Relaxed structures from a DFT study of the C54 TiSi2(001) / 7.7 N atoms per nm² / bcc Mo(110) junction

They can include metastable forms and reference structures, such as a clean host or a free molecule. Learned potentials proposed many of the starting structures, and made any amorphous part.

The stack (Mo54N6Si40Ti20), relaxed in r2SCAN under constraints:
120
Lattice="8.2254 0 0 0.3277 9.4739 0 0 0 36" pbc="T T F"
Si 0.713 1.214 6.5
Si 3.481 1.155 6.5
Ti 6.21 1.184 6.507
Si 7.676 3.523 6.5
Ti 2.179 3.553 6.507
Si 4.908 3.582 6.5
Si 3.645 5.892 6.5
Ti 6.374 5.921 6.507
Si 0.877 5.951 6.5
Ti 2.343 8.29 6.507
Si 5.072 8.319 6.5
Si 7.84 8.26 6.5
Ti 0 0 8.623
Si 2.729 0.03 8.63
Si 1.466 2.339 8.63
Ti 4.195 2.368 8.623
Si 6.923 2.398 8.63
Ti 0.164 4.737 8.623
Si 5.66 4.707 8.63
Si 2.893 4.767 8.63
Si 1.63 7.076 8.63
Ti 4.358 7.105 8.623
Si 7.087 7.135 8.63
Si 5.824 9.444 8.63
Si 5.745 7.073 10.737
Ti 4.125 0.008 10.791
Si 6.862 0.078 10.773
Si 5.581 2.329 10.779
Ti 0.084 2.366 10.796
Si 2.804 2.4 10.781
Si 1.547 4.679 10.768
Ti 4.267 4.729 10.782
Si 6.999 4.759 10.778
Ti 0.247 7.108 10.798
Si 2.974 7.149 10.763
Si 1.712 9.439 10.79
Ti 6.497 8.274 12.824
Ti 2.125 1.182 12.924
Si 4.857 1.235 12.944
Si 3.546 3.502 12.929
Ti 6.29 3.539 12.908
Si 0.81 3.584 12.944
Si 7.757 5.841 12.934
Ti 2.18 5.937 12.859
Si 5.023 5.963 12.854
Si 0.93 8.347 12.94
Si 3.739 8.27 12.896
Si 7.611 1.164 12.965
Si 3.566 5.679 14.797
Si 5.228 8.491 14.891
Si 0.881 1.148 15.095
Si 3.519 1.074 15.137
Si 4.941 3.59 15.057
Si 7.754 3.684 15.081
Ti 6.283 5.886 15.072
Ti 2.411 8.242 15.074
Si 7.728 8.177 15.062
Ti 2.219 3.475 15.234
Si 0.769 5.851 15.184
Ti 6.266 1.326 15.272
N 3.343 6.769 16.172
Mo 7.938 0.051 17.05
Mo 4.397 2.376 17.164
Mo 3.918 4.969 17.182
N 5.836 5.858 17.204
Mo 4.864 7.678 17.156
N 6.571 1.693 17.346
Mo 0.459 2.468 17.252
N 2.477 3.237 17.337
Mo 7.61 6.773 17.341
Mo 6.541 3.944 17.399
Mo 2.585 0.4 17.505
Mo 1.206 4.901 17.648
Mo 2.137 7.395 17.665
N 4.804 9.197 18.371
N 8.465 8.204 18.5
Mo 7.019 1.805 19.443
Mo 1.985 2.697 19.544
Mo 5.814 6.054 19.489
Mo 6.557 8.653 19.537
Mo 1.009 0.149 19.672
Mo 4.914 3.574 19.741
Mo 7.968 4.346 19.706
Mo 3.646 7.87 19.742
Mo 4.074 1.084 19.793
Mo 2.816 5.283 19.781
Mo 0.619 6.84 19.908
Mo 2.588 0.546 21.887
Mo 5.641 1.383 21.884
Mo 0.419 2.241 21.868
Mo 3.423 3.127 21.935
Mo 6.461 3.948 21.876
Mo 1.282 4.776 21.936
Mo 4.302 5.713 21.903
Mo 7.265 6.555 21.899
Mo 2.101 7.42 21.948
Mo 5.133 8.281 21.89
Mo 8.127 9.158 21.877
Mo 1.091 0.094 24.119
Mo 4.112 0.956 24.119
Mo 7.133 1.817 24.119
Mo 1.928 2.678 24.119
Mo 4.949 3.539 24.119
Mo 7.97 4.401 24.119
Mo 2.765 5.262 24.119
Mo 5.786 6.123 24.119
Mo 0.582 6.984 24.119
Mo 3.602 7.846 24.119
Mo 6.623 8.707 24.119
Mo 2.601 0.525 26.336
Mo 5.622 1.386 26.336
Mo 0.418 2.248 26.336
Mo 3.439 3.109 26.336
Mo 6.459 3.97 26.336
Mo 1.255 4.831 26.336
Mo 4.276 5.693 26.336
Mo 7.297 6.554 26.336
Mo 2.092 7.415 26.336
Mo 5.113 8.276 26.336
Mo 8.134 9.138 26.336

The stack (Mo53N6Si40Ti20), relaxed in r2SCAN under constraints:
119
Lattice="8.2254 0 0 0.3277 9.4739 0 0 0 36" pbc="T T F"
Si 0.713 1.214 6.5
Si 3.481 1.155 6.5
Ti 6.21 1.184 6.507
Si 7.676 3.523 6.5
Ti 2.179 3.553 6.507
Si 4.908 3.582 6.5
Si 3.645 5.892 6.5
Ti 6.374 5.921 6.507
Si 0.877 5.951 6.5
Ti 2.343 8.29 6.507
Si 5.072 8.319 6.5
Si 7.84 8.26 6.5
Ti 0 0 8.623
Si 2.729 0.03 8.63
Si 1.466 2.339 8.63
Ti 4.195 2.368 8.623
Si 6.923 2.398 8.63
Ti 0.164 4.737 8.623
Si 5.66 4.707 8.63
Si 2.893 4.767 8.63
Si 1.63 7.076 8.63
Ti 4.358 7.105 8.623
Si 7.087 7.135 8.63
Si 5.824 9.444 8.63
Si 1.711 9.442 10.74
Ti 4.124 0.012 10.761
Si 6.84 0.037 10.755
Ti 0.089 2.381 10.788
Si 2.815 2.426 10.76
Si 5.587 2.357 10.783
Si 1.536 4.684 10.796
Ti 4.275 4.744 10.83
Si 6.999 4.778 10.81
Si 5.735 7.045 10.777
Si 2.978 7.146 10.753
Ti 8.457 7.088 10.785
Ti 2.091 1.19 12.825
Si 0.965 8.342 12.848
Si 3.784 8.255 12.82
Si 4.849 1.233 12.88
Si 7.572 1.153 12.882
Ti 2.265 5.945 12.872
Ti 6.495 8.276 12.868
Si 3.502 3.508 12.986
Ti 6.266 3.539 12.954
Si 0.776 3.588 12.969
Si 5.032 5.943 13.027
Si 7.735 5.888 13.005
Si 3.478 1.1 14.939
Ti 2.422 8.276 14.923
Si 0.676 1.089 14.957
Si 3.554 5.866 15.035
Si 1.005 5.969 15.007
Si 5.17 8.421 15.005
Si 7.992 8.391 15.036
Si 7.582 3.599 15.12
Ti 6.24 1.216 15.156
Si 4.702 3.502 15.16
Ti 2.063 3.401 15.314
Ti 6.369 6.048 15.519
Mo 2.087 0.514 17.014
Mo 4.272 7.295 17.024
Mo 0.261 4.889 17.096
Mo 4.303 1.809 17.201
Mo 8.229 2.097 17.185
Mo 1.229 7.421 17.199
Mo 6.662 8.583 17.213
N 6.313 1.315 17.252
Mo 5.984 3.758 17.334
N 7.51 6.684 17.344
Mo 3.264 4.728 17.367
N 5.208 5.562 17.372
N 1.581 3.444 17.681
N 4.685 9.16 17.866
N 2.183 8.688 18.483
Mo 6.345 1.366 19.369
Mo 7.855 6.571 19.379
Mo 3.274 0.473 19.537
Mo 1.199 2.198 19.539
Mo 1.881 4.699 19.518
Mo 4.977 5.595 19.451
Mo 0.546 9.148 19.503
Mo 4.186 3.046 19.619
Mo 7.192 3.905 19.627
Mo 2.761 7.136 19.596
Mo 5.66 8.214 19.593
Mo 4.795 0.873 21.749
Mo 7.817 1.739 21.732
Mo 5.629 3.453 21.749
Mo 6.447 6.059 21.733
Mo 1.225 6.902 21.727
Mo 4.249 7.74 21.747
Mo 7.275 8.645 21.73
Mo 1.748 0.003 21.776
Mo 2.607 2.591 21.763
Mo 0.419 4.33 21.768
Mo 3.444 5.153 21.787
Mo 3.268 0.441 23.965
Mo 6.289 1.303 23.965
Mo 1.084 2.164 23.965
Mo 4.105 3.025 23.965
Mo 7.126 3.886 23.965
Mo 1.921 4.748 23.965
Mo 4.942 5.609 23.965
Mo 7.963 6.47 23.965
Mo 2.758 7.332 23.965
Mo 5.779 8.193 23.965
Mo 0.575 9.054 23.965
Mo 1.757 0.011 26.182
Mo 4.778 0.872 26.182
Mo 7.799 1.733 26.182
Mo 2.594 2.595 26.182
Mo 5.615 3.456 26.182
Mo 0.411 4.317 26.182
Mo 3.432 5.178 26.182
Mo 6.452 6.04 26.182
Mo 1.248 6.901 26.182
Mo 4.269 7.762 26.182
Mo 7.29 8.623 26.182

The stack (Mo52N6Si40Ti20), relaxed in r2SCAN under constraints:
118
Lattice="8.2254 0 0 0.3277 9.4739 0 0 0 36" pbc="T T F"
Si 0.713 1.214 6.5
Si 3.481 1.155 6.5
Ti 6.21 1.184 6.507
Si 7.676 3.523 6.5
Ti 2.179 3.553 6.507
Si 4.908 3.582 6.5
Si 3.645 5.892 6.5
Ti 6.374 5.921 6.507
Si 0.877 5.951 6.5
Ti 2.343 8.29 6.507
Si 5.072 8.319 6.5
Si 7.84 8.26 6.5
Ti 0 0 8.623
Si 2.729 0.03 8.63
Si 1.466 2.339 8.63
Ti 4.195 2.368 8.623
Si 6.923 2.398 8.63
Ti 0.164 4.737 8.623
Si 5.66 4.707 8.63
Si 2.893 4.767 8.63
Si 1.63 7.076 8.63
Ti 4.358 7.105 8.623
Si 7.087 7.135 8.63
Si 5.824 9.444 8.63
Ti 4.121 0.007 10.764
Si 6.846 0.057 10.764
Si 5.582 2.34 10.789
Ti 0.088 2.374 10.779
Si 2.814 2.414 10.765
Si 1.54 4.684 10.788
Ti 4.273 4.742 10.812
Si 6.99 4.761 10.798
Si 2.983 7.147 10.766
Si 5.739 7.05 10.763
Ti 8.459 7.087 10.787
Si 1.714 9.436 10.755
Ti 6.486 8.285 12.848
Ti 2.109 1.179 12.86
Si 4.807 1.227 12.901
Si 7.625 1.157 12.904
Si 3.501 3.523 12.949
Si 0.784 3.577 12.948
Ti 2.237 5.949 12.877
Si 0.953 8.333 12.88
Si 3.775 8.267 12.859
Ti 6.266 3.54 12.958
Si 5.03 5.937 12.981
Si 7.726 5.876 12.982
Si 0.801 1.036 15.021
Si 0.889 5.898 15.026
Si 3.581 5.866 14.96
Ti 2.396 8.222 15.003
Si 7.834 8.371 15.031
Si 5.216 8.525 14.974
Si 3.456 1.145 15.085
Ti 6.269 1.362 15.092
Si 4.661 3.438 15.122
Si 7.659 3.644 15.112
Ti 2.078 3.431 15.259
Ti 6.332 5.962 15.362
Mo 4.402 7.332 16.955
Mo 0.612 7.307 17.082
N 2.464 7.888 17.113
N 6.232 1.633 17.229
Mo 0.07 2.041 17.163
Mo 3.566 4.7 17.195
Mo 6.53 9.163 17.185
Mo 2.258 0.367 17.282
Mo 6.029 3.642 17.285
Mo 0.359 4.746 17.257
N 5.516 5.692 17.297
N 1.89 3.496 17.516
N 4.614 9.198 17.91
N 7.528 7.971 18.424
Mo 5.079 5.688 19.331
Mo 2.779 7.395 19.293
Mo 6.382 1.535 19.403
Mo 1.283 2.309 19.445
Mo 0.598 9.236 19.439
Mo 2.093 4.842 19.45
Mo 5.777 8.299 19.528
Mo 3.421 0.634 19.59
Mo 4.267 3.127 19.571
Mo 7.3 4.007 19.578
Mo 8.092 6.47 19.627
Mo 1.849 0.126 21.683
Mo 4.914 0.96 21.725
Mo 7.919 1.845 21.677
Mo 2.704 2.713 21.719
Mo 5.714 3.57 21.696
Mo 0.536 4.405 21.738
Mo 3.532 5.299 21.692
Mo 6.525 6.163 21.698
Mo 1.354 7.015 21.672
Mo 4.329 7.845 21.681
Mo 7.393 8.75 21.716
Mo 3.375 0.548 23.918
Mo 6.396 1.409 23.918
Mo 1.191 2.27 23.918
Mo 4.212 3.131 23.918
Mo 7.233 3.993 23.918
Mo 2.028 4.854 23.918
Mo 5.049 5.715 23.918
Mo 8.07 6.577 23.918
Mo 2.865 7.438 23.918
Mo 5.886 8.299 23.918
Mo 0.682 9.16 23.918
Mo 1.864 0.117 26.135
Mo 4.885 0.978 26.135
Mo 7.906 1.84 26.135
Mo 2.702 2.701 26.135
Mo 5.722 3.562 26.135
Mo 0.518 4.423 26.135
Mo 3.539 5.285 26.135
Mo 6.56 6.146 26.135
Mo 1.355 7.007 26.135
Mo 4.376 7.868 26.135
Mo 7.397 8.73 26.135

The stack (Mo52N6Si40Ti20), relaxed in r2SCAN under constraints:
118
Lattice="8.2254 0 0 0.3277 9.4739 0 0 0 36" pbc="T T F"
Si 0.713 1.214 6.5
Si 3.481 1.155 6.5
Ti 6.21 1.184 6.507
Si 7.676 3.523 6.5
Ti 2.179 3.553 6.507
Si 4.908 3.582 6.5
Si 3.645 5.892 6.5
Ti 6.374 5.921 6.507
Si 0.877 5.951 6.5
Ti 2.343 8.29 6.507
Si 5.072 8.319 6.5
Si 7.84 8.26 6.5
Ti 0 0 8.623
Si 2.729 0.03 8.63
Si 1.466 2.339 8.63
Ti 4.195 2.368 8.623
Si 6.923 2.398 8.63
Ti 0.164 4.737 8.623
Si 5.66 4.707 8.63
Si 2.893 4.767 8.63
Si 1.63 7.076 8.63
Ti 4.358 7.105 8.623
Si 7.087 7.135 8.63
Si 5.824 9.444 8.63
Si 1.542 4.681 10.747
Ti 4.119 0.009 10.803
Si 6.845 0.056 10.782
Si 5.588 2.326 10.796
Si 2.814 2.406 10.786
Ti 8.304 2.359 10.814
Ti 4.272 4.731 10.766
Si 6.994 4.754 10.767
Si 5.75 7.078 10.758
Ti 8.469 7.104 10.767
Si 2.98 7.157 10.754
Si 1.708 9.428 10.784
Ti 2.256 5.917 12.816
Ti 2.105 1.168 12.901
Si 3.585 3.518 12.914
Si 0.842 3.581 12.928
Ti 6.303 3.562 12.94
Si 5.018 5.943 12.856
Si 7.748 5.884 12.861
Si 0.922 8.324 12.895
Si 3.704 8.255 12.932
Ti 6.422 8.304 12.884
Si 4.832 1.223 13
Si 7.564 1.16 12.997
Si 3.654 6.011 14.836
Si 0.886 6.019 14.904
Si 0.782 1.242 15.029
Si 7.705 8.144 15.017
Si 3.432 1.254 15.06
Si 4.924 3.487 15.121
Si 7.831 3.523 15.089
Ti 6.385 5.75 15.068
Ti 2.281 8.279 15.142
Si 5.037 8.288 15.092
Ti 2.244 3.701 15.153
Ti 6.232 1.181 15.374
Mo 4.333 5.202 17.01
Mo 8.486 9.267 17.03
Mo 0.414 5.034 17.076
Mo 3.953 9.384 17.138
N 2.362 4.195 17.215
Mo 6.33 7.448 17.2
N 2.198 8.682 17.172
N 7.119 1.455 17.342
Mo 0.882 2.446 17.337
Mo 3.75 2.544 17.292
Mo 6.466 3.38 17.348
N 6.387 5.472 17.26
N 8.2 7.462 18.034
N 5.246 8.579 18.427
Mo 2.86 4.771 19.27
Mo 1.825 9.121 19.346
Mo 7.395 1.408 19.408
Mo 6.047 5.56 19.423
Mo 3.929 7.292 19.416
Mo 0.865 6.445 19.543
Mo 2.164 2.144 19.605
Mo 5.126 3.09 19.591
Mo 7.001 8.292 19.57
Mo 4.402 0.609 19.67
Mo 8.171 3.932 19.655
Mo 2.888 0.043 21.723
Mo 5.924 0.925 21.742
Mo 0.687 1.765 21.749
Mo 1.536 4.36 21.743
Mo 4.527 5.239 21.698
Mo 7.558 6.125 21.714
Mo 2.383 6.937 21.68
Mo 5.389 7.796 21.724
Mo 8.453 8.693 21.717
Mo 3.686 2.686 21.765
Mo 6.721 3.514 21.754
Mo 4.384 0.497 23.946
Mo 7.405 1.358 23.946
Mo 2.201 2.219 23.946
Mo 5.221 3.081 23.946
Mo 8.242 3.942 23.946
Mo 3.038 4.803 23.946
Mo 6.059 5.664 23.946
Mo 0.854 6.526 23.946
Mo 3.875 7.387 23.946
Mo 6.896 8.248 23.946
Mo 1.691 9.109 23.946
Mo 2.874 0.066 26.162
Mo 5.895 0.927 26.162
Mo 0.69 1.789 26.162
Mo 3.711 2.65 26.162
Mo 6.732 3.511 26.162
Mo 1.527 4.372 26.162
Mo 4.548 5.234 26.162
Mo 7.569 6.095 26.162
Mo 2.365 6.956 26.162
Mo 5.385 7.817 26.162
Mo 8.406 8.679 26.162

The stack (Mo54N6Si40Ti20), relaxed in r2SCAN under constraints:
120
Lattice="8.2254 0 0 0.3277 9.4739 0 0 0 36" pbc="T T F"
Si 0.713 1.214 6.5
Si 3.481 1.155 6.5
Ti 6.21 1.184 6.507
Si 7.676 3.523 6.5
Ti 2.179 3.553 6.507
Si 4.908 3.582 6.5
Si 3.645 5.892 6.5
Ti 6.374 5.921 6.507
Si 0.877 5.951 6.5
Ti 2.343 8.29 6.507
Si 5.072 8.319 6.5
Si 7.84 8.26 6.5
Ti 0 0 8.623
Si 2.729 0.03 8.63
Si 1.466 2.339 8.63
Ti 4.195 2.368 8.623
Si 6.923 2.398 8.63
Ti 0.164 4.737 8.623
Si 5.66 4.707 8.63
Si 2.893 4.767 8.63
Si 1.63 7.076 8.63
Ti 4.358 7.105 8.623
Si 7.087 7.135 8.63
Si 5.824 9.444 8.63
Si 1.724 9.451 10.73
Si 6.846 0.057 10.762
Si 5.588 2.343 10.782
Ti 0.093 2.375 10.797
Si 2.829 2.442 10.763
Si 1.551 4.696 10.806
Ti 4.282 4.74 10.792
Si 6.994 4.765 10.793
Si 2.953 7.11 10.774
Si 5.741 7.051 10.76
Ti 8.46 7.098 10.779
Ti 4.437 9.469 10.766
Ti 2.1 1.215 12.836
Si 1.03 8.34 12.834
Ti 6.421 8.292 12.835
Si 7.628 1.139 12.922
Si 4.8 1.224 12.862
Si 3.614 3.523 12.928
Si 5.021 5.938 12.935
Si 7.737 5.873 12.936
Si 3.698 8.236 12.858
Ti 6.329 3.53 12.953
Si 0.782 3.612 12.974
Ti 2.237 5.919 12.973
Si 7.872 8.197 14.782
Si 5.002 8.376 14.938
Si 3.371 1.008 14.977
Ti 6.197 1.11 15.024
Si 0.874 1.32 15.068
Ti 2.33 3.616 15.106
Si 3.727 5.879 15.054
Ti 2.294 8.095 15.082
Si 5.105 3.53 15.17
Si 0.734 5.803 15.195
Ti 6.344 6.021 15.174
Si 7.657 3.437 15.274
N 7.388 9.175 16.202
Mo 3.93 2.118 17.037
Mo 4.29 7.37 17.051
Mo 8.227 7.556 17.134
Mo 1.79 0.212 17.248
Mo 1.081 2.853 17.316
N 2.861 3.82 17.331
Mo 4.693 4.823 17.331
N 6.237 6.518 17.255
N 2.103 7.717 17.341
Mo 2.061 5.687 17.448
Mo 7.525 4.9 17.482
Mo 5.967 9.416 17.513
Mo 6.541 2.444 17.569
N 3.644 0.323 18.052
N 0.249 1.295 18.284
Mo 6.669 7.034 19.391
Mo 2.91 3.661 19.504
Mo 1.592 7.852 19.53
Mo 7.337 0.127 19.551
Mo 2.111 1.088 19.638
Mo 5.098 1.932 19.718
Mo 5.891 4.434 19.741
Mo 0.689 5.34 19.68
Mo 3.754 6.201 19.737
Mo 8.098 2.803 19.758
Mo 4.564 8.725 19.752
Mo 0.558 0.575 21.841
Mo 8.256 7.485 21.808
Mo 6.103 9.177 21.838
Mo 3.573 1.475 21.866
Mo 6.591 2.297 21.886
Mo 1.398 3.182 21.862
Mo 4.382 4.043 21.882
Mo 7.409 4.931 21.876
Mo 2.22 5.765 21.855
Mo 5.261 6.615 21.878
Mo 3.051 8.36 21.863
Mo 7.263 0.167 24.079
Mo 2.059 1.028 24.079
Mo 5.08 1.89 24.079
Mo 8.1 2.751 24.079
Mo 2.896 3.612 24.079
Mo 5.917 4.473 24.079
Mo 0.712 5.335 24.079
Mo 3.733 6.196 24.079
Mo 6.754 7.057 24.079
Mo 1.549 7.918 24.079
Mo 4.57 8.78 24.079
Mo 0.548 0.598 26.296
Mo 3.569 1.459 26.296
Mo 6.59 2.32 26.296
Mo 1.386 3.181 26.296
Mo 4.406 4.043 26.296
Mo 7.427 4.904 26.296
Mo 2.223 5.765 26.296
Mo 5.244 6.626 26.296
Mo 8.264 7.488 26.296
Mo 3.06 8.349 26.296
Mo 6.081 9.21 26.296

The stack (Mo55N6Si40Ti20), relaxed in r2SCAN under constraints:
121
Lattice="8.2254 0 0 0.3277 9.4739 0 0 0 36" pbc="T T F"
Si 0.713 1.214 6.5
Si 3.481 1.155 6.5
Ti 6.21 1.184 6.507
Si 7.676 3.523 6.5
Ti 2.179 3.553 6.507
Si 4.908 3.582 6.5
Si 3.645 5.892 6.5
Ti 6.374 5.921 6.507
Si 0.877 5.951 6.5
Ti 2.343 8.29 6.507
Si 5.072 8.319 6.5
Si 7.84 8.26 6.5
Ti 0 0 8.623
Si 2.729 0.03 8.63
Si 1.466 2.339 8.63
Ti 4.195 2.368 8.623
Si 6.923 2.398 8.63
Ti 0.164 4.737 8.623
Si 5.66 4.707 8.63
Si 2.893 4.767 8.63
Si 1.63 7.076 8.63
Ti 4.358 7.105 8.623
Si 7.087 7.135 8.63
Si 5.824 9.444 8.63
Ti 4.122 0.008 10.795
Si 6.841 0.05 10.804
Si 5.579 2.318 10.789
Si 2.803 2.392 10.774
Ti 8.296 2.355 10.783
Si 1.532 4.678 10.753
Ti 4.272 4.75 10.78
Si 6.989 4.752 10.76
Ti 0.254 7.103 10.775
Si 5.761 7.082 10.77
Si 2.981 7.175 10.766
Si 1.727 9.449 10.781
Ti 2.214 5.915 12.82
Ti 2.118 1.185 12.936
Si 3.537 3.503 12.862
Ti 6.273 3.545 12.912
Si 0.753 3.554 12.901
Si 7.73 5.876 12.859
Si 4.995 5.988 12.916
Si 0.985 8.337 12.897
Si 3.768 8.253 12.923
Ti 6.481 8.292 12.933
Si 7.617 1.133 12.977
Si 4.815 1.231 12.975
Si 3.498 5.689 14.882
Si 0.808 5.913 14.928
Si 7.638 3.427 15.047
Ti 2.107 3.568 15.028
Ti 6.378 5.893 15.037
Si 0.819 1.055 15.146
Si 4.841 3.494 15.059
Ti 2.455 8.226 15.067
Si 8.065 8.37 15.1
Ti 6.18 1.219 15.166
Si 3.39 1.364 15.194
Si 5.191 8.473 15.178
N 3.021 6.678 16.309
N 5.199 4.736 16.405
N 5.735 7.292 16.431
Mo 0.357 4.58 17.03
Mo 8.026 1.941 17.239
Mo 7.018 8.786 17.339
Mo 4.237 0.598 17.397
N 6.156 1.244 17.387
Mo 1.167 6.945 17.36
Mo 3.402 4.969 17.491
Mo 2.542 2.531 17.609
Mo 1.744 9.438 17.598
Mo 5.513 3.163 17.674
Mo 4.074 7.663 17.676
Mo 6.267 5.825 17.788
N 0.761 3.217 18.494
N 7.503 7.38 18.632
Mo 6.22 0.995 19.701
Mo 7.13 3.552 19.745
Mo 3.169 0.139 19.839
Mo 4.044 2.711 19.826
Mo 1.857 4.448 19.796
Mo 2.698 7.02 19.842
Mo 5.756 7.892 19.85
Mo 0.474 8.692 19.806
Mo 1.044 1.75 19.935
Mo 4.857 5.295 19.87
Mo 7.985 6.007 19.97
Mo 4.745 0.529 22.023
Mo 7.737 1.374 22.031
Mo 5.587 3.1 22.024
Mo 2.55 2.254 22.07
Mo 0.391 3.937 22.091
Mo 3.389 4.83 22.061
Mo 6.41 5.677 22.065
Mo 1.218 6.55 22.091
Mo 4.218 7.429 22.063
Mo 7.248 8.269 22.071
Mo 2.05 9.125 22.071
Mo 3.231 0.087 24.277
Mo 6.252 0.948 24.277
Mo 1.047 1.809 24.277
Mo 4.068 2.67 24.277
Mo 7.089 3.532 24.277
Mo 1.884 4.393 24.277
Mo 4.905 5.254 24.277
Mo 7.926 6.115 24.277
Mo 2.722 6.977 24.277
Mo 5.742 7.838 24.277
Mo 0.538 8.699 24.277
Mo 4.741 0.517 26.494
Mo 7.762 1.378 26.494
Mo 2.558 2.24 26.494
Mo 5.579 3.101 26.494
Mo 0.374 3.962 26.494
Mo 3.395 4.824 26.494
Mo 6.416 5.685 26.494
Mo 1.211 6.546 26.494
Mo 4.232 7.407 26.494
Mo 7.253 8.269 26.494
Mo 2.048 9.13 26.494

One of the parted halves (Si33Ti16), relaxed in r2SCAN with the first 24 atoms held:
49
Lattice="8.2254 0 0 0.3277 9.4739 0 0 0 36" pbc="T T F"
Si 0.713 1.214 6.5
Si 3.481 1.155 6.5
Ti 6.21 1.184 6.507
Si 7.676 3.523 6.5
Ti 2.179 3.553 6.507
Si 4.908 3.582 6.5
Si 3.645 5.892 6.5
Ti 6.374 5.921 6.507
Si 0.877 5.951 6.5
Ti 2.343 8.29 6.507
Si 5.072 8.319 6.5
Si 7.84 8.26 6.5
Ti 0 0 8.623
Si 2.729 0.03 8.63
Si 1.466 2.339 8.63
Ti 4.195 2.368 8.623
Si 6.923 2.398 8.63
Ti 0.164 4.737 8.623
Si 5.66 4.707 8.63
Si 2.893 4.767 8.63
Si 1.63 7.076 8.63
Ti 4.358 7.105 8.623
Si 7.087 7.135 8.63
Si 5.824 9.444 8.63
Ti 4.113 0.001 10.796
Si 6.872 0.054 10.814
Si 2.791 2.333 10.77
Si 5.557 2.349 10.753
Ti 8.304 2.365 10.79
Si 1.517 4.681 10.764
Si 7.032 4.79 10.761
Ti 0.249 7.108 10.793
Si 2.997 7.127 10.754
Si 5.762 7.141 10.772
Si 1.682 9.422 10.813
Ti 4.276 4.738 10.858
Ti 6.175 3.643 12.842
Ti 2.378 5.83 12.838
Si 4.893 1.349 12.866
Si 3.403 3.313 12.901
Si 0.792 3.642 12.882
Si 7.758 5.819 12.878
Si 5.15 6.163 12.904
Si 3.662 8.126 12.868
Ti 2.023 1.117 12.951
Si 7.452 1.31 12.955
Si 1.107 8.172 12.952
Ti 6.533 8.36 12.952
Si 8.552 9.473 14.67

One of the parted halves (Mo53N6Si7Ti4), relaxed in r2SCAN with the first 22 atoms held:
70
Lattice="8.2254 0 0 0.3277 9.4739 0 0 0 36" pbc="T T F"
Mo 3.401 0.715 23.975
Mo 6.422 1.576 23.975
Mo 1.217 2.437 23.975
Mo 4.238 3.298 23.975
Mo 7.259 4.16 23.975
Mo 2.054 5.021 23.975
Mo 5.075 5.882 23.975
Mo 8.096 6.743 23.975
Mo 2.891 7.605 23.975
Mo 5.912 8.466 23.975
Mo 0.708 9.327 23.975
Mo 1.89 0.284 26.192
Mo 4.911 1.145 26.192
Mo 7.932 2.007 26.192
Mo 2.727 2.868 26.192
Mo 5.748 3.729 26.192
Mo 0.544 4.59 26.192
Mo 3.565 5.452 26.192
Mo 6.585 6.313 26.192
Mo 1.381 7.174 26.192
Mo 4.402 8.035 26.192
Mo 7.423 8.897 26.192
Si 4.442 6.345 14.632
Si 5.472 8.611 14.839
Si 3.425 0.851 15.007
Ti 6 1.744 15.157
Si 4.414 3.864 15.207
Ti 2.552 7.951 15.167
Si 7.637 3.89 15.26
Si 1.374 5.535 15.27
Ti 1.925 2.961 15.436
Si 0.433 9.403 15.524
Ti 6.789 6.307 15.82
Mo 4.677 7.583 17.042
Mo 8.053 1.932 17.147
Mo 3.4 5.32 17.054
N 5.988 1.79 17.153
Mo 3.924 2.157 17.23
Mo 0.761 7.243 17.228
N 2.67 7.735 17.196
Mo 6.631 9.246 17.151
Mo 2.096 0.343 17.267
N 1.796 2.642 17.347
Mo 6.026 3.931 17.348
N 5.533 5.844 17.391
Mo 0.604 4.539 17.5
N 4.243 0.042 17.875
N 7.612 8.069 18.429
Mo 6.397 1.685 19.407
Mo 1.331 2.418 19.396
Mo 5.131 5.858 19.427
Mo 2.845 7.602 19.36
Mo 5.875 8.512 19.539
Mo 0.608 9.354 19.495
Mo 4.251 3.384 19.628
Mo 7.335 4.129 19.639
Mo 2.14 5.068 19.592
Mo 3.423 0.761 19.653
Mo 8.117 6.584 19.681
Mo 1.864 0.293 21.737
Mo 7.934 1.992 21.737
Mo 1.38 7.184 21.738
Mo 4.37 8.019 21.729
Mo 4.917 1.152 21.767
Mo 2.723 2.879 21.774
Mo 5.75 3.734 21.765
Mo 0.574 4.542 21.801
Mo 3.567 5.481 21.767
Mo 6.558 6.33 21.766
Mo 7.404 8.909 21.765

One of the parted halves (Si40Ti19), relaxed in r2SCAN with the first 24 atoms held:
59
Lattice="8.2254 0 0 0.3277 9.4739 0 0 0 36" pbc="T T F"
Si 0.713 1.214 6.5
Si 3.481 1.155 6.5
Ti 6.21 1.184 6.507
Si 7.676 3.523 6.5
Ti 2.179 3.553 6.507
Si 4.908 3.582 6.5
Si 3.645 5.892 6.5
Ti 6.374 5.921 6.507
Si 0.877 5.951 6.5
Ti 2.343 8.29 6.507
Si 5.072 8.319 6.5
Si 7.84 8.26 6.5
Ti 0 0 8.623
Si 2.729 0.03 8.63
Si 1.466 2.339 8.63
Ti 4.195 2.368 8.623
Si 6.923 2.398 8.63
Ti 0.164 4.737 8.623
Si 5.66 4.707 8.63
Si 2.893 4.767 8.63
Si 1.63 7.076 8.63
Ti 4.358 7.105 8.623
Si 7.087 7.135 8.63
Si 5.824 9.444 8.63
Si 2.771 2.367 10.74
Si 5.77 7.079 10.746
Si 6.846 0.042 10.769
Si 5.585 2.349 10.777
Ti 8.305 2.382 10.773
Si 1.551 4.715 10.806
Ti 4.283 4.74 10.779
Si 7.008 4.786 10.795
Ti 0.246 7.092 10.774
Si 2.965 7.108 10.779
Si 1.721 9.427 10.767
Ti 4.443 9.462 10.796
Si 3.451 3.414 12.841
Ti 2.132 1.147 12.923
Si 4.851 1.249 12.905
Si 7.619 1.185 12.891
Si 0.734 3.605 12.905
Ti 6.241 3.557 12.941
Si 5.127 6.049 12.88
Si 3.744 8.139 12.907
Si 0.993 8.258 12.88
Ti 6.435 8.356 12.917
Ti 2.324 5.894 12.994
Si 7.638 5.94 12.973
Si 4.434 4.57 14.652
Ti 6.257 1.099 15.024
Si 0.644 1.187 15
Si 7.742 3.43 15.015
Ti 2.327 8.35 15.024
Si 7.98 8.267 14.967
Si 4.802 8.715 15
Si 3.662 1.515 15.052
Ti 2.083 3.563 15.056
Si 0.687 5.933 15.059
Si 2.957 6.007 15.71
